Relaxed crystal structures

SrGa2Br6 (R3), relaxed in vdW-DF-cx:
{"group": "R3", "cell": {"a": 6.939, "c": 22.333}, "sites": [["Sr", "3a", 0, 0, 0], ["Ga", "3a", 0, 0, 0.2793], ["Ga", "3a", 0, 0, 0.3864], ["Br", "9b", 0.0127, 0.3392, 0.0919], ["Br", "9b", 0.0141, 0.6766, 0.9073]]}

Sr4AsI5 (P2/m), relaxed in vdW-DF-cx:
{"group": "P2/m", "cell": {"a": 8.153, "b": 4.625, "c": 11.095, "beta": 103.78}, "sites": [["As", "1a", 0, 0, 0], ["I", "1e", 0.5, 0.5, 0], ["Sr", "2m", 0.353, 0, 0.1789], ["Sr", "2n", 0.9088, 0.5, 0.1639], ["I", "2n", 0.2779, 0.5, 0.3585], ["I", "2m", 0.754, 0, 0.3209]]}

Sr4Te3Cl2 (P-3m1), relaxed in vdW-DF-cx:
{"group": "P-3m1", "cell": {"a": 4.608, "c": 17.058}, "sites": [["Te", "1a", 0, 0, 0], ["Sr", "2d", "1/3", "2/3", 0.114], ["Te", "2d", "1/3", "2/3", 0.7723], ["Sr", "2c", 0, 0, 0.3431], ["Cl", "2d", "1/3", "2/3", 0.4165]]}

K2Sr2Te3 (R-3m), relaxed in vdW-DF-cx:
{"group": "R-3m", "cell": {"a": 5.007, "c": 37.266}, "sites": [["Te", "3a", 0, 0, 0], ["Sr", "6c", 0, 0, 0.3813], ["Te", "6c", 0, 0, 0.2377], ["K", "6c", 0, 0, 0.1371]]}

Cs2Sr2Te3 (R-3m), relaxed in vdW-DF-cx:
{"group": "R-3m", "cell": {"a": 4.982, "c": 41.854}, "sites": [["Te", "3a", 0, 0, 0], ["Sr", "6c", 0, 0, 0.3762], ["Te", "6c", 0, 0, 0.2477], ["Cs", "6c", 0, 0, 0.1334]]}

K2Sr7Te8 (P-3m1), relaxed in vdW-DF-cx:
{"group": "P-3m1", "cell": {"a": 4.795, "c": 31.702}, "sites": [["Sr", "1a", 0, 0, 0], ["Te", "2d", "1/3", "2/3", 0.059], ["Sr", "2d", "1/3", "2/3", 0.8819], ["Te", "2c", 0, 0, 0.1771], ["Sr", "2d", "1/3", "2/3", 0.2361], ["Te", "2d", "1/3", "2/3", 0.7048], ["Sr", "2c", 0, 0, 0.3543], ["Te", "2d", "1/3", "2/3", 0.413], ["K", "2d", "1/3", "2/3", 0.5347]]}

Rb2Sr8Te9 (R-3m), relaxed in vdW-DF-cx:
{"group": "R-3m", "cell": {"a": 4.783, "c": 108.645}, "sites": [["Te", "3a", 0, 0, 0], ["Sr", "6c", 0, 0, 0.3506], ["Te", "6c", 0, 0, 0.2988], ["Sr", "6c", 0, 0, 0.0518], ["Te", "6c", 0, 0, 0.4024], ["Sr", "6c", 0, 0, 0.247], ["Te", "6c", 0, 0, 0.1036], ["Sr", "6c", 0, 0, 0.4542], ["Te", "6c", 0, 0, 0.1953], ["Rb", "6c", 0, 0, 0.1552]]}

K2Sr2Te3 (R-3m), relaxed in vdW-DF-cx:
{"group": "R-3m", "cell": {"a": 4.95, "c": 36.581}, "sites": [["Te", "3a", 0, 0, 0], ["Sr", "6c", 0, 0, 0.2839], ["Te", "6c", 0, 0, 0.4324], ["K", "6c", 0, 0, 0.1428]]}

K2Sr8Te9 (R-3m), relaxed in vdW-DF-cx:
{"group": "R-3m", "cell": {"a": 4.772, "c": 105.767}, "sites": [["Te", "3a", 0, 0, 0], ["Sr", "6c", 0, 0, 0.3156], ["Te", "6c", 0, 0, 0.3689], ["Sr", "6c", 0, 0, 0.0533], ["Te", "6c", 0, 0, 0.2622], ["Sr", "6c", 0, 0, 0.4222], ["Te", "6c", 0, 0, 0.1067], ["Sr", "6c", 0, 0, 0.2089], ["Te", "6c", 0, 0, 0.4756], ["K", "6c", 0, 0, 0.1581]]}

Rb2Ba3Sr8Te12 (R-3m), relaxed in vdW-DF-cx:
{"group": "R-3m", "cell": {"a": 4.812, "c": 145.142}, "sites": [["Ba", "3a", 0, 0, 0], ["Te", "6c", 0, 0, 0.3192], ["Sr", "6c", 0, 0, 0.3603], ["Te", "6c", 0, 0, 0.0398], ["Sr", "6c", 0, 0, 0.2807], ["Te", "6c", 0, 0, 0.3988], ["Sr", "6c", 0, 0, 0.0784], ["Te", "6c", 0, 0, 0.2422], ["Ba", "6c", 0, 0, 0.4387], ["Te", "6c", 0, 0, 0.1195], ["Sr", "6c", 0, 0, 0.201], ["Te", "6c", 0, 0, 0.4784], ["Rb", "6c", 0, 0, 0.1579]]}

K2Sr8Te9 (P2/m), relaxed in vdW-DF-cx:
{"group": "P2/m", "cell": {"a": 8.23, "b": 4.708, "c": 19.62, "beta": 99.95}, "sites": [["Te", "1e", 0.5, 0.5, 0], ["Te", "2m", 0.3787, 0, 0.2106], ["Te", "2n", 0.8732, 0.5, 0.2001], ["Te", "2m", 0.7939, 0, 0.4019], ["Te", "2n", 0.2903, 0.5, 0.4017], ["K", "2n", 0.1889, 0.5, 0.106], ["Sr", "2m", 0.6472, 0, 0.1141], ["Sr", "2n", 0.5853, 0.5, 0.3051], ["Sr", "2m", 0.0821, 0, 0.3022], ["Sr", "1f", 0, 0.5, 0.5], ["Sr", "1g", 0.5, 0, 0.5]]}

K2Sr8Te9 (P4/nmm), relaxed in vdW-DF-cx:
{"group": "P4/nmm", "origin": 1, "cell": {"a": 4.722, "c": 62.723}, "sites": [["K", "2a", 0, 0, 0], ["Te", "2c", 0, 0.5, 0.0388], ["Sr", "2c", 0, 0.5, 0.1033], ["Te", "2c", 0, 0.5, 0.1564], ["Sr", "2c", 0, 0.5, 0.2095], ["Te", "2c", 0, 0.5, 0.2624], ["Sr", "2c", 0, 0.5, 0.3152], ["Te", "2c", 0, 0.5, 0.368], ["Sr", "2c", 0, 0.5, 0.4208], ["Te", "2c", 0, 0.5, 0.4736], ["Sr", "2c", 0, 0.5, 0.5264], ["Te", "2c", 0, 0.5, 0.5792], ["Sr", "2c", 0, 0.5, 0.6319], ["Te", "2c", 0, 0.5, 0.6847], ["Sr", "2c", 0, 0.5, 0.7375], ["Te", "2c", 0, 0.5, 0.7902], ["Sr", "2c", 0, 0.5, 0.8427], ["Te", "2c", 0, 0.5, 0.8949], ["K", "2c", 0, 0.5, 0.9471]]}

Rb2Na12Sr3Te10 (R-3m), relaxed in vdW-DF-cx:
{"group": "R-3m", "cell": {"a": 4.991, "c": 131.601}, "sites": [["Sr", "3a", 0, 0, 0], ["Te", "6c", 0, 0, 0.3185], ["Na", "6c", 0, 0, 0.0254], ["Na", "6c", 0, 0, 0.2935], ["Te", "6c", 0, 0, 0.0491], ["Na", "6c", 0, 0, 0.3909], ["Na", "6c", 0, 0, 0.0733], ["Te", "6c", 0, 0, 0.4151], ["Na", "6c", 0, 0, 0.2423], ["Na", "6c", 0, 0, 0.4388], ["Te", "6c", 0, 0, 0.2173], ["Sr", "6c", 0, 0, 0.4642], ["Te", "6c", 0, 0, 0.1444], ["Rb", "6c", 0, 0, 0.1755]]}

Rb2Na12Sr3Te10 (R-3m), relaxed in vdW-DF-cx:
{"group": "R-3m", "cell": {"a": 5.092, "c": 125.444}, "sites": [["Sr", "3a", 0, 0, 0], ["Te", "6c", 0, 0, 0.3195], ["Na", "6c", 0, 0, 0.3559], ["Na", "6c", 0, 0, 0.2941], ["Te", "6c", 0, 0, 0.3812], ["Na", "6c", 0, 0, 0.0565], ["Na", "6c", 0, 0, 0.4065], ["Te", "6c", 0, 0, 0.0819], ["Na", "6c", 0, 0, 0.2428], ["Na", "6c", 0, 0, 0.1072], ["Te", "6c", 0, 0, 0.2174], ["Sr", "6c", 0, 0, 0.4631], ["Te", "6c", 0, 0, 0.1437], ["Rb", "6c", 0, 0, 0.176]]}

Rb2Na4Ba6Sr3Te12 (P-3m1), relaxed in vdW-DF-cx:
{"group": "P-3m1", "cell": {"a": 4.973, "c": 49.142}, "sites": [["Sr", "1a", 0, 0, 0], ["Te", "2d", "1/3", "2/3", 0.0365], ["Ba", "2d", "1/3", "2/3", 0.9231], ["Te", "2c", 0, 0, 0.1172], ["Na", "2d", "1/3", "2/3", 0.1405], ["Na", "2c", 0, 0, 0.1823], ["Te", "2d", "1/3", "2/3", 0.2056], ["Ba", "2d", "1/3", "2/3", 0.7542], ["Te", "2c", 0, 0, 0.2863], ["Ba", "2d", "1/3", "2/3", 0.3267], ["Te", "2d", "1/3", "2/3", 0.6329], ["Sr", "2c", 0, 0, 0.4037], ["Te", "2d", "1/3", "2/3", 0.4401], ["Rb", "2d", "1/3", "2/3", 0.5239]]}

Rb2Na4Ba6Sr3Te12 (P-3m1), relaxed in rev-vdW-DF2:
{"group": "P-3m1", "cell": {"a": 4.986, "c": 49.359}, "sites": [["Sr", "1a", 0, 0, 0], ["Te", "2d", "1/3", "2/3", 0.0367], ["Ba", "2d", "1/3", "2/3", 0.9227], ["Te", "2c", 0, 0, 0.1178], ["Na", "2d", "1/3", "2/3", 0.1406], ["Na", "2c", 0, 0, 0.1821], ["Te", "2d", "1/3", "2/3", 0.2049], ["Ba", "2d", "1/3", "2/3", 0.7546], ["Te", "2c", 0, 0, 0.286], ["Ba", "2d", "1/3", "2/3", 0.3266], ["Te", "2d", "1/3", "2/3", 0.6328], ["Sr", "2c", 0, 0, 0.4039], ["Te", "2d", "1/3", "2/3", 0.4404], ["Rb", "2d", "1/3", "2/3", 0.5236]]}

Rb2Na4Ba6Sr3Te12 (R3), relaxed in vdW-DF-cx:
{"group": "R3", "cell": {"a": 14.151, "c": 17.657}, "sites": [["Rb", "3a", 0, 0, 0.07], ["Na", "3a", 0, 0, 0.2927], ["Rb", "3a", 0, 0, 0.5727], ["Ba", "9b", 0.1198, 0.7311, 0.3], ["Na", "9b", 0.1271, 0.7369, 0.8027], ["Ba", "9b", 0.5834, 0.724, 0.5423], ["Sr", "9b", 0.6093, 0.7348, 0.0525], ["Te", "9b", 0.1782, 0.9596, 0.203], ["Te", "9b", 0.1814, 0.9479, 0.6961], ["Te", "9b", 0.8443, 0.5625, 0.2886], ["Te", "9b", 0.8308, 0.5455, 0.7811]]}

Rb2Na4Ba6Sr3Te12 (P4/mmm), relaxed in vdW-DF-cx:
{"group": "P4/mmm", "cell": {"a": 4.898, "c": 43.517}, "sites": [["Te", "1a", 0, 0, 0], ["Na", "4i", 0, 0.5, 0.0435], ["Te", "2h", 0.5, 0.5, 0.0889], ["Rb", "2g", 0, 0, 0.1101], ["Te", "2g", 0, 0, 0.1892], ["Ba", "2h", 0.5, 0.5, 0.1855], ["Te", "2h", 0.5, 0.5, 0.2657], ["Ba", "2g", 0, 0, 0.2676], ["Te", "2g", 0, 0, 0.3476], ["Ba", "2h", 0.5, 0.5, 0.3463], ["Te", "2h", 0.5, 0.5, 0.4247], ["Sr", "2g", 0, 0, 0.4244], ["Te", "1b", 0, 0, 0.5], ["Sr", "1d", 0.5, 0.5, 0.5]]}
